Relaxed point defects in Ti3FeAs2 (Pmc21)

Each is one defect in a periodic cell, named by the atoms that it adds and removes. Nearby atoms may have rearranged, and its site needn't be the most stable one. Unless it was free, the lattice is the bulk crystal's, which may come from another functional.

One interstitial He atom (As16Fe8HeTi24), relaxed in r2SCAN with the lattice free:
49
Lattice="7.1 -0.0367 6.5657 -7.1 -0.0367 6.5657 0 -7.8001 -6.5218" pbc="T T T"
As -0.011 -6.947 -4.923
Fe 0.009 -6.312 -2.331
As 1.775 -4.705 -1.613
As -1.785 -4.828 -1.538
Ti 1.775 -7.014 -0.456
Ti -5.325 -7.209 -0.285
Ti -1.746 -7.213 -0.287
Ti 5.296 -7.213 -0.287
Ti 0.03 -4.587 0.356
Ti 3.52 -4.587 0.356
Ti -3.544 -4.537 0.4
Fe -0.022 -1.49 0.95
As -3.539 -6.984 1.643
As 0.025 -7.025 1.652
As 3.525 -7.025 1.652
As -1.696 -3.09 1.746
As 1.775 -3.017 1.72
Ti -1.741 -5.483 2.536
Ti 1.775 -5.459 2.529
Ti 5.291 -5.483 2.536
Ti -5.325 -5.433 2.503
Ti 1.775 -0.629 2.906
Ti -1.765 -0.652 2.965
Ti -3.504 -3.295 3.653
Ti 0.039 -3.327 3.687
Ti 3.511 -3.327 3.687
Fe -3.559 -6.348 4.235
Fe 0.008 -6.386 4.278
Fe 3.542 -6.386 4.278
As 0.008 -0.87 4.842
As 3.542 -0.87 4.842
As -3.516 -0.878 4.929
As -1.765 -4.864 5.028
As 1.775 -4.872 5.041
Ti -5.325 -2.378 5.812
Ti -1.739 -2.42 5.807
Ti 1.775 -2.424 5.802
Ti 5.289 -2.42 5.807
He 1.775 -0.815 6.882
Ti -0.006 -4.574 6.966
Fe -3.528 -1.527 7.515
Fe -0.188 -1.59 7.656
Fe 3.738 -1.59 7.656
As -1.854 -3.126 8.312
As 1.775 -3.007 8.319
Ti -1.785 -0.689 9.53
Ti 1.775 -0.675 9.659
Ti -0.046 -3.332 10.218
As -0.034 -0.915 11.495
